Relaxed surfaces of SrLaAlO4 (I4mm)

Miller indices refer to the conventional cell with roughly a = 3.8 Å, c = 12.6 Å. A slab's termination, or an adsorbate's site, needn't be the most stable one. Unless it was free, the lattice is the bulk crystal's, which may come from another functional.

A (101) slab (8 Al, 8 La, 32 O and 8 Sr atoms), relaxed in r2SCAN with the first 20 atoms held:
56
Lattice="3.7659 0 0 0 13.0665 0 0 0 30.0991" pbc="T T F"
Sr 1.883 4.363 12.737
Sr 0 10.896 12.737
O 0 6.114 13.264
O 1.883 12.647 13.264
La 0 1.23 13.76
La 1.883 7.763 13.76
O 0 3.575 14.466
O 1.883 10.108 14.466
Al 0 5.456 15.032
Al 1.883 11.989 15.032
O 1.883 5.571 15.067
O 0 12.104 15.067
O 1.883 0.915 15.632
O 0 7.448 15.632
Sr 1.883 3.278 16.343
Sr 0 9.811 16.343
O 0 5.028 16.87
O 1.883 11.561 16.87
La 0 0.144 17.366
La 1.883 6.677 17.366
O 1.883 7.752 7.656
Al 0 8.056 8.009
O 0 9.659 8.706
O 1.883 3.205 8.919
Sr 1.883 5.461 9.197
Sr 0 12.01 9.265
O 0 7.127 9.539
O 1.883 0.465 9.611
La 0 2.371 9.949
La 1.883 8.928 10.228
O 0 4.751 10.883
O 1.883 11.11 10.936
Al 1.883 0.109 11.438
Al 0 6.542 11.429
O 0 0.1 11.487
O 1.883 6.709 11.459
O 0 8.517 12.016
O 1.883 1.974 12.101
O 0 2.503 18.147
O 1.883 9.043 18.129
Al 0 4.317 18.638
Al 1.883 10.931 18.624
O 1.883 4.489 18.699
O 0 10.976 18.694
O 0 6.422 19.182
O 1.883 12.8 19.24
Sr 0 8.721 19.88
Sr 1.883 2.122 20.189
O 0 4.178 20.601
O 1.883 10.47 20.64
La 1.883 5.602 20.826
La 0 12.113 20.945
O 0 1.087 21.334
O 1.883 7.817 21.495
Al 1.883 9.45 22.12
O 0 9.815 22.49
